Relaxed point defects in InSb3Ga3As (P3m1)

Each is one defect in a periodic cell, named by the atoms that it adds and removes. Nearby atoms may have rearranged, and its site needn't be the most stable one. Unless it was free, the lattice is the bulk crystal's, which may come from another functional.

In in place of one As atom (As6Ga21In8Sb21, charge -1, atomic moments summing to 0.6 μB), relaxed in r2SCAN+rVV10:
56
Lattice="-8.5949 -7.4434 0 -10.7437 3.7217 0 0 0 -14.18" pbc="T T T"
In -8.598 -4.843 -14.121
In -15.005 -1.189 -14.095
In -8.554 2.446 -14.145
Sb -12.903 -4.971 -11.379
Sb -10.743 -1.247 -11.369
Sb -6.441 -1.249 -11.383
Sb -2.14 -1.234 -11.375
Sb -8.624 -4.938 -11.306
Sb -15.016 -1.23 -11.289
Sb -8.593 2.428 -11.319
Ga -17.194 -2.492 -10.471
Ga -10.76 -6.196 -10.45
Ga -12.864 -2.493 -10.448
Ga -8.581 -2.45 -10.444
Ga -4.286 -2.445 -10.449
Ga -10.753 1.235 -10.447
Ga -6.429 1.231 -10.45
Sb -10.775 -6.199 -7.806
Sb -17.203 -2.477 -7.816
Sb -12.877 -2.492 -7.805
Sb -4.299 -2.452 -7.804
Sb -8.601 -2.445 -7.804
Sb -10.785 1.237 -7.807
Sb -6.436 1.227 -7.807
Ga -8.632 -4.954 -6.951
Ga -15.033 -1.243 -6.962
Ga -8.611 2.437 -6.967
Ga -12.912 -4.977 -6.878
Ga -6.453 -1.262 -6.875
Ga -10.757 -1.249 -6.879
Ga -2.161 -1.239 -6.875
Sb -8.593 -4.963 -4.325
Sb -15.038 -1.244 -4.332
Sb -8.586 2.453 -4.34
Sb -12.894 -4.974 -4.236
Sb -6.437 -1.258 -4.233
Sb -10.747 -1.25 -4.237
Sb -2.135 -1.244 -4.232
Ga -17.185 -2.502 -3.47
Ga -12.917 -2.473 -3.357
Ga -10.716 -6.182 -3.347
Ga -8.592 -2.497 -3.345
Ga -4.276 -2.502 -3.349
Ga -10.71 1.247 -3.343
Ga -6.458 1.237 -3.348
As -10.728 -6.12 -0.895
In -17.212 -2.474 -0.95
As -12.932 -2.487 -0.904
As -4.227 -2.465 -0.896
As -8.653 -2.392 -0.893
As -6.453 1.166 -0.899
As -10.748 1.261 -0.89
In -12.937 -4.985 -0.039
In -6.42 -1.302 -0.038
In -10.813 -1.207 -0.017
In -2.113 -1.158 -0.03

In in place of one Sb atom (As7Ga21In8Sb20, charge -1, atomic moments summing to 0.6 μB), relaxed in r2SCAN+rVV10:
56
Lattice="-8.5949 -7.4434 0 -10.7437 3.7217 0 0 0 -14.18" pbc="T T T"
In -10.72 -1.247 -14.177
In -8.598 -4.969 -14.098
Sb -12.845 -4.961 -11.351
In -8.585 -4.956 -11.367
Sb -15.085 -1.297 -11.353
Sb -6.469 -1.268 -11.35
Sb -2.185 -1.223 -11.352
Sb -10.715 -1.206 -11.347
Sb -8.555 2.457 -11.348
Ga -12.872 -2.457 -10.49
Ga -4.322 -2.528 -10.486
Ga -6.403 1.212 -10.471
Ga -10.756 1.271 -10.49
Ga -10.704 -6.2 -10.415
Ga -8.628 -2.561 -10.446
Ga -17.273 -2.513 -10.447
Sb -10.759 -6.202 -7.779
Sb -17.175 -2.489 -7.799
Sb -12.882 -2.466 -7.829
Sb -4.302 -2.481 -7.827
Sb -8.598 -2.442 -7.794
Sb -6.449 1.25 -7.818
Sb -10.747 1.254 -7.826
Ga -12.91 -4.954 -6.909
Ga -8.589 -4.957 -6.918
Ga -15.034 -1.251 -6.911
Ga -2.156 -1.262 -6.906
Ga -10.748 -1.235 -6.898
Ga -6.44 -1.244 -6.907
Ga -8.605 2.468 -6.901
Sb -12.896 -4.953 -4.264
Sb -8.586 -4.963 -4.274
Sb -2.145 -1.258 -4.259
Sb -15.022 -1.246 -4.265
Sb -10.747 -1.235 -4.256
Sb -6.422 -1.237 -4.264
Sb -8.594 2.459 -4.258
Ga -10.741 -6.201 -3.385
Ga -17.17 -2.487 -3.384
Ga -8.581 -2.46 -3.384
Ga -12.876 -2.473 -3.33
Ga -4.288 -2.484 -3.337
Ga -10.738 1.248 -3.327
Ga -6.433 1.248 -3.341
As -10.728 -6.186 -0.946
As -17.206 -2.467 -0.946
As -12.887 -2.475 -0.875
As -8.602 -2.492 -0.945
As -4.306 -2.483 -0.883
As -6.445 1.243 -0.887
As -10.749 1.259 -0.875
In -12.871 -4.987 -0.009
In -15.066 -1.27 -0.004
In -6.48 -1.263 -0.004
In -2.167 -1.215 -0.007
In -8.59 2.506 -0.003

Sb in place of one Ga atom (As14Ga41In14Sb43, charge +2), relaxed in r2SCAN+rVV10:
112
Lattice="0 -14.8869 0 -15.0411 3.7217 0 -6.4462 -3.7217 -14.18" pbc="T T T"
In -15.05 -16.125 -14.173
In -12.897 -12.409 -14.171
In -15.045 -8.692 -14.171
In -10.744 -8.695 -14.17
In -6.449 -8.693 -14.176
In -17.199 -4.967 -14.169
In -12.894 -4.966 -14.168
Sb -10.761 -16.116 -11.357
Sb -6.441 -16.122 -11.356
Sb -17.17 -12.396 -11.357
Sb -8.607 -12.39 -11.357
Sb -19.322 -8.669 -11.356
Sb -6.444 -8.684 -11.353
Sb -8.597 -4.975 -11.353
Sb -19.336 -1.257 -11.357
Sb -15.037 -1.235 -11.351
Sb -12.893 -12.396 -11.348
Sb -15.035 -8.676 -11.347
Sb -10.746 -8.681 -11.345
Sb -17.188 -4.959 -11.344
Sb -12.894 -4.961 -11.346
Ga -19.323 -13.65 -10.528
Ga -15.028 -13.646 -10.456
Ga -10.745 -13.638 -10.466
Ga -6.441 -13.631 -10.528
Ga -17.179 -9.917 -10.467
Ga -8.591 -9.91 -10.457
Ga -19.336 -6.192 -10.455
Ga -15.039 -6.198 -10.451
Ga -10.746 -6.203 -10.455
Ga -6.443 -6.206 -10.464
Ga -17.177 -2.477 -10.46
Ga -12.895 -2.482 -10.457
Ga -8.598 -2.477 -10.531
Ga -12.89 -9.919 -10.449
Sb -8.755 -2.57 -7.854
Sb -4.133 -2.578 -7.852
Sb -15.032 -13.661 -7.803
Sb -10.768 -13.643 -7.814
Sb -6.452 -13.463 -7.849
Sb -17.173 -9.915 -7.814
Sb -12.894 -9.921 -7.797
Sb -8.596 -9.912 -7.802
Sb -4.294 -9.911 -7.801
Sb -15.04 -6.205 -7.798
Sb -10.751 -6.212 -7.801
Sb -6.443 -6.229 -7.812
Sb -17.171 -2.486 -7.806
Sb -12.899 -2.505 -7.802
Ga -17.132 -12.358 -6.864
Ga -12.91 -12.392 -6.886
Ga -8.679 -12.371 -6.864
Ga -4.234 -12.372 -6.863
Ga -15.035 -8.673 -6.885
Ga -10.756 -8.688 -6.88
Ga -6.45 -8.698 -6.877
Ga -17.184 -4.962 -6.887
Ga -12.902 -4.975 -6.88
Ga -8.589 -5.038 -6.864
Ga -4.305 -5.04 -6.864
Ga -15.04 -1.243 -6.883
Ga -10.819 -1.2 -6.86
Sb -6.448 -1.245 -6.9
Sb -12.885 -12.4 -4.242
Sb -8.617 -12.389 -4.231
Sb -4.27 -12.387 -4.23
Sb -15.032 -8.678 -4.241
Sb -10.742 -8.682 -4.238
Sb -6.442 -8.685 -4.238
Sb -2.134 -8.679 -4.244
Sb -12.89 -4.964 -4.24
Sb -8.59 -4.984 -4.231
Sb -4.294 -4.987 -4.23
Sb -15.036 -1.239 -4.242
Sb -10.766 -1.23 -4.228
Sb -2.118 -1.225 -4.23
Sb -6.44 -1.234 -4.064
Ga -6.442 -13.556 -3.334
Ga -2.127 -13.635 -3.323
Ga -12.886 -9.921 -3.339
Ga -8.591 -9.906 -3.331
Ga -4.282 -9.899 -3.338
Ga -15.033 -6.201 -3.338
Ga -10.751 -6.208 -3.337
Ga -6.443 -6.215 -3.32
Ga -2.127 -6.206 -3.335
Ga -12.904 -2.492 -3.332
Ga -8.658 -2.517 -3.331
Ga -4.216 -2.519 -3.336
Ga -15.015 1.234 -3.338
Ga -10.749 1.246 -3.319
As -2.149 -13.653 -0.872
As -12.888 -9.932 -0.883
As -8.592 -9.929 -0.881
As -4.301 -9.925 -0.887
As -15.041 -6.2 -0.882
As -10.741 -6.206 -0.885
As -6.446 -6.207 -0.873
As -2.148 -6.207 -0.885
As -12.892 -2.486 -0.882
As -8.595 -2.486 -0.881
As -4.297 -2.49 -0.885
As -15.04 1.228 -0.887
As -10.744 1.233 -0.872
As -6.449 1.236 -0.883
In -4.301 -12.4 -0.005
In -15.037 -8.682 -0.022
In -10.744 -8.684 -0.005
In -2.156 -8.686 -0.005
In -12.892 -4.964 -0.005
In -2.145 -1.249 -0.003
In -12.9 2.476 -0.004

One interstitial Ga atom (As14Ga43In14Sb42, charge +1), relaxed in r2SCAN+rVV10:
113
Lattice="0 -14.8869 0 -15.0411 3.7217 0 -6.4462 -3.7217 -14.18" pbc="T T T"
In -15.044 -16.123 -14.177
In -10.752 -16.126 -14.176
In -8.594 -12.462 -14.168
In -21.473 -12.406 -14.176
In -12.898 -12.417 -14.176
In -19.326 -8.703 -14.178
In -17.172 -4.966 -14.177
In -12.932 -4.937 -14.165
In -19.294 -1.225 -14.168
In -10.788 -8.714 -14.139
In -21.43 -5.006 -14.138
In -8.592 -4.908 -14.142
Sb -10.744 -16.126 -11.355
Sb -6.439 -16.123 -11.352
Sb -17.181 -12.401 -11.354
Sb -12.884 -12.402 -11.352
Sb -19.33 -8.685 -11.356
Sb -15.037 -8.681 -11.358
Sb -17.183 -4.96 -11.353
Sb -15.035 -1.234 -11.354
Sb -8.59 -12.406 -11.349
Sb -10.733 -8.679 -11.33
Sb -6.439 -8.681 -11.328
Sb -12.891 -4.96 -11.345
Sb -8.588 -4.962 -11.329
Sb -19.329 -1.235 -11.342
Ga -19.327 -13.636 -10.459
Ga -15.03 -13.64 -10.462
Ga -10.736 -13.646 -10.464
Ga -6.433 -13.641 -10.463
Ga -17.178 -9.921 -10.462
Ga -12.891 -9.921 -10.464
Ga -19.321 -6.207 -10.46
Ga -15.034 -6.203 -10.464
Ga -17.174 -2.478 -10.464
Ga -12.889 -2.474 -10.458
Ga -8.589 -2.466 -10.465
Ga -8.584 -9.929 -10.449
Ga -10.743 -6.194 -10.448
Ga -6.428 -6.194 -10.446
Sb -10.732 -13.653 -7.817
Sb -15.028 -13.646 -7.808
Sb -6.442 -13.642 -7.816
Sb -17.183 -9.925 -7.809
Sb -12.887 -9.921 -7.816
Sb -8.591 -9.928 -7.8
Sb -4.294 -9.938 -7.811
Sb -15.034 -6.211 -7.816
Sb -10.739 -6.207 -7.8
Sb -6.442 -6.208 -7.794
Sb -17.187 -2.496 -7.811
Sb -12.884 -2.489 -7.807
Sb -8.597 -2.485 -7.818
Sb -4.304 -2.481 -7.805
Ga -17.19 -12.41 -6.934
Ga -12.879 -12.401 -6.938
Ga -8.594 -12.409 -6.916
Ga -4.298 -12.416 -6.916
Ga -15.04 -8.686 -6.919
Ga -10.745 -8.687 -6.912
Ga -6.442 -8.691 -6.912
Ga -17.189 -4.98 -6.931
Ga -12.896 -4.968 -6.915
Ga -8.597 -4.96 -6.917
Ga -4.291 -4.963 -6.926
Ga -15.044 -1.244 -6.936
Ga -10.746 -1.242 -6.919
Ga -6.462 -1.233 -6.931
Sb -12.807 -12.362 -4.29
Sb -8.579 -12.381 -4.267
Sb -4.293 -12.422 -4.269
Sb -2.137 -8.767 -4.284
Sb -15.018 -8.697 -4.27
Sb -10.724 -8.657 -4.265
Sb -6.431 -8.685 -4.264
Sb -12.878 -4.965 -4.269
Sb -8.586 -4.954 -4.27
Sb -4.306 -4.971 -4.264
Sb -15.014 -1.255 -4.274
Sb -10.75 -1.233 -4.272
Sb -6.517 -1.192 -4.282
Sb -2.14 -1.22 -4.27
Ga -6.446 -13.615 -3.356
Ga -2.132 -13.625 -3.355
Ga -12.859 -9.894 -3.359
Ga -8.586 -9.905 -3.358
Ga -4.302 -9.95 -3.359
Ga -2.135 -6.301 -3.405
Ga -15.004 -6.223 -3.36
Ga -10.725 -6.187 -3.357
Ga -6.452 -6.207 -3.357
Ga -12.871 -2.491 -3.357
Ga -8.617 -2.486 -3.362
Ga -4.382 -2.42 -3.411
Ga -10.699 1.24 -3.36
Ga -14.934 1.29 -3.413
Ga -2.139 -3.714 -2.189
As -2.143 -13.622 -0.899
As -12.883 -9.923 -0.905
As -8.591 -9.928 -0.904
As -4.304 -9.932 -0.906
As -15.025 -6.21 -0.906
As -10.736 -6.214 -0.904
As -6.461 -6.218 -0.902
As -2.142 -6.226 -0.895
As -12.858 -2.503 -0.901
As -8.59 -2.497 -0.909
As -4.312 -2.471 -0.901
As -15.022 1.238 -0.903
As -10.726 1.229 -0.908
As -6.449 1.253 -0.904
In -10.735 -8.689 0.001
In -8.603 -4.97 0.001

Ga in place of one Sb atom (As14Ga43In14Sb41, charge -2), relaxed in r2SCAN+rVV10:
112
Lattice="0 -14.8869 0 -15.0411 3.7217 0 -6.4462 -3.7217 -14.18" pbc="T T T"
In -10.72 -16.15 -14.162
In -17.221 -12.429 -14.162
In -8.568 -12.42 -14.163
In -19.376 -8.7 -14.164
In -6.452 -8.674 -14.176
In -17.2 -4.961 -14.178
In -8.604 -4.929 -14.163
In -19.344 -1.208 -14.164
In -6.452 -16.126 -13.919
Sb -10.709 -16.156 -11.331
Ga -6.447 -16.125 -11.323
Sb -17.219 -12.43 -11.332
Sb -12.871 -12.417 -11.35
Sb -8.541 -12.416 -11.333
Sb -19.373 -8.686 -11.335
Sb -15.043 -8.689 -11.349
Sb -10.745 -8.682 -11.349
Sb -6.444 -8.67 -11.345
Sb -17.183 -4.954 -11.348
Sb -12.888 -4.953 -11.348
Sb -8.607 -4.919 -11.333
Sb -19.335 -1.193 -11.334
Sb -15.049 -1.231 -11.348
Ga -6.428 -13.847 -10.531
Ga -10.705 -13.656 -10.479
Ga -15.039 -13.626 -10.466
Ga -19.513 -13.537 -10.527
Ga -17.206 -9.932 -10.481
Ga -12.888 -9.932 -10.463
Ga -8.589 -9.935 -10.468
Ga -19.331 -6.206 -10.466
Ga -15.033 -6.204 -10.462
Ga -10.726 -6.198 -10.464
Ga -6.445 -6.174 -10.478
Ga -17.207 -2.466 -10.464
Ga -12.884 -2.459 -10.465
Ga -8.411 -2.378 -10.526
Sb -10.738 -13.66 -7.81
Sb -6.449 -13.652 -7.845
Sb -15.048 -13.649 -7.805
Sb -17.196 -9.934 -7.813
Sb -12.894 -9.936 -7.804
Sb -8.595 -9.935 -7.806
Sb -4.3 -9.938 -7.806
Sb -15.043 -6.211 -7.804
Sb -10.741 -6.21 -7.804
Sb -6.449 -6.199 -7.808
Sb -17.2 -2.484 -7.804
Sb -12.89 -2.485 -7.804
Sb -8.595 -2.489 -7.841
Sb -4.304 -2.483 -7.842
Ga -17.219 -12.418 -6.911
Ga -12.894 -12.421 -6.906
Ga -8.584 -12.42 -6.911
Ga -4.323 -12.425 -6.91
Ga -15.054 -8.694 -6.905
Ga -10.747 -8.689 -6.906
Ga -6.452 -8.678 -6.914
Ga -17.203 -4.964 -6.908
Ga -12.896 -4.965 -6.907
Ga -8.601 -4.943 -6.907
Ga -4.309 -4.938 -6.908
Ga -10.729 -1.258 -6.909
Ga -15.048 -1.245 -6.911
Ga -6.456 -1.238 -6.92
Sb -12.89 -12.403 -4.255
Sb -8.593 -12.404 -4.255
Sb -4.293 -12.408 -4.258
Sb -15.041 -8.681 -4.256
Sb -10.745 -8.685 -4.255
Sb -6.439 -8.683 -4.257
Sb -2.147 -8.682 -4.256
Sb -12.888 -4.962 -4.256
Sb -8.594 -4.961 -4.252
Sb -4.295 -4.96 -4.254
Sb -15.04 -1.234 -4.255
Sb -10.744 -1.24 -4.254
Sb -6.445 -1.238 -4.262
Sb -2.146 -1.233 -4.259
Ga -4.294 -2.474 -3.351
Ga -6.441 -13.646 -3.349
Ga -2.147 -13.644 -3.334
Ga -12.89 -9.923 -3.337
Ga -8.589 -9.921 -3.349
Ga -4.289 -9.929 -3.343
Ga -15.036 -6.196 -3.341
Ga -10.737 -6.204 -3.341
Ga -6.442 -6.199 -3.349
Ga -2.144 -6.2 -3.345
Ga -12.891 -2.479 -3.346
Ga -8.588 -2.476 -3.349
Ga -15.04 1.25 -3.341
Ga -10.738 1.242 -3.347
As -2.106 -13.625 -0.894
As -12.936 -9.904 -0.895
As -8.6 -9.923 -0.892
As -4.283 -9.936 -0.886
As -15.043 -6.256 -0.9
As -10.759 -6.216 -0.885
As -6.449 -6.211 -0.89
As -2.149 -6.211 -0.888
As -12.897 -2.491 -0.889
As -8.6 -2.488 -0.889
As -4.293 -2.481 -0.892
As -10.753 1.241 -0.891
As -6.442 1.242 -0.891
As -15.044 1.251 -0.885
In -8.599 -12.408 0.001
In -6.44 -8.697 0.001
In -8.611 -4.973 0.001
In -4.301 -4.961 0.001
In -6.45 -1.24 0

Ga in place of one As atom (As13Ga43In14Sb42, charge -2), relaxed in r2SCAN+rVV10:
112
Lattice="0 -14.8869 0 -15.0411 3.7217 0 -6.4462 -3.7217 -14.18" pbc="T T T"
Sb -10.743 -16.128 -11.359
Sb -12.888 -12.395 -11.353
Sb -8.594 -12.397 -11.353
Sb -19.333 -8.671 -11.356
Sb -15.027 -8.667 -11.361
Sb -10.745 -8.7 -11.356
Sb -6.459 -8.677 -11.36
Sb -17.192 -4.958 -11.351
Sb -12.904 -4.944 -11.356
Sb -8.577 -4.943 -11.369
Sb -15.03 -1.235 -11.354
Sb -6.446 -16.121 -11.348
Sb -17.187 -12.397 -11.349
Sb -19.34 -1.234 -11.347
Ga -15.028 -13.643 -10.463
Ga -10.738 -13.648 -10.46
Ga -6.441 -13.636 -10.465
Ga -17.173 -9.906 -10.469
Ga -19.346 -6.187 -10.458
Ga -10.735 -6.197 -10.483
Ga -6.462 -6.194 -10.455
Ga -17.18 -2.471 -10.467
Ga -8.595 -2.489 -10.451
Ga -19.336 -13.639 -10.444
Ga -12.88 -9.911 -10.442
Ga -8.605 -9.912 -10.441
Ga -15.026 -6.185 -10.446
Ga -12.884 -2.487 -10.441
Sb -15.037 -13.656 -7.813
Sb -10.74 -13.653 -7.802
Sb -6.442 -13.641 -7.816
Sb -17.187 -9.922 -7.818
Sb -12.9 -9.936 -7.791
Sb -8.592 -9.93 -7.789
Sb -4.301 -9.931 -7.799
Sb -15.048 -6.209 -7.793
Sb -10.743 -6.205 -7.817
Sb -6.451 -6.215 -7.81
Sb -17.185 -2.489 -7.816
Sb -12.896 -2.478 -7.789
Sb -8.601 -2.481 -7.804
Sb -4.297 -2.486 -7.794
Ga -17.177 -12.396 -6.913
Ga -12.896 -12.414 -6.894
Ga -8.596 -12.407 -6.898
Ga -4.298 -12.412 -6.892
Ga -15.047 -8.685 -6.894
Ga -10.752 -8.679 -6.908
Ga -6.45 -8.684 -6.888
Ga -17.199 -4.962 -6.895
Ga -12.894 -4.965 -6.907
Ga -8.601 -4.962 -6.9
Ga -4.305 -4.987 -6.91
Ga -15.052 -1.24 -6.89
Ga -10.75 -1.242 -6.887
Ga -6.467 -1.227 -6.912
Sb -10.735 -8.672 -4.255
Sb -12.884 -4.952 -4.255
Sb -4.296 -4.936 -4.283
Sb -6.43 -1.243 -4.284
Sb -2.158 -1.24 -4.284
Sb -12.889 -12.406 -4.246
Sb -8.579 -12.406 -4.25
Sb -4.289 -12.413 -4.242
Sb -15.04 -8.681 -4.247
Sb -6.432 -8.674 -4.242
Sb -2.145 -8.672 -4.245
Sb -8.578 -4.948 -4.246
Sb -15.057 -1.225 -4.241
Sb -10.74 -1.237 -4.242
Ga -8.584 -9.92 -3.351
Ga -6.438 -13.665 -3.326
Ga -2.134 -13.66 -3.325
Ga -12.88 -9.917 -3.348
Ga -4.286 -9.931 -3.336
Ga -15.031 -6.196 -3.348
Ga -10.727 -6.187 -3.346
Ga -6.419 -6.187 -3.328
Ga -2.172 -6.189 -3.327
Ga -12.902 -2.466 -3.349
Ga -8.576 -2.46 -3.328
Ga -4.292 -2.474 -3.304
Ga -10.732 1.247 -3.34
Ga -15.052 1.265 -3.326
As -2.106 -13.65 -0.872
As -12.881 -9.931 -0.887
As -8.62 -9.926 -0.894
As -4.298 -9.945 -0.877
As -15.016 -6.202 -0.891
As -10.744 -6.185 -0.887
As -6.443 -6.24 -0.875
As -2.194 -6.237 -0.875
As -12.944 -2.461 -0.893
As -8.623 -2.454 -0.873
Ga -4.304 -2.483 -0.926
As -10.717 1.232 -0.881
As -6.464 1.231 -0.873
As -15.025 1.27 -0.871
In -8.58 -12.397 -0.004
In -4.29 -12.445 -0.023
In -15.031 -8.673 -0.003
In -10.749 -8.663 0
In -6.465 -8.7 -0.008
In -2.141 -8.699 -0.009
In -12.893 -4.933 -0.007
In -8.573 -4.941 -0.027
In -4.326 -4.859 -0.034
In -0.07 -4.946 -0.026
In -10.784 -1.253 -0.007
In -6.374 -1.298 -0.034
In -2.243 -1.296 -0.041
In -12.872 2.467 -0.002
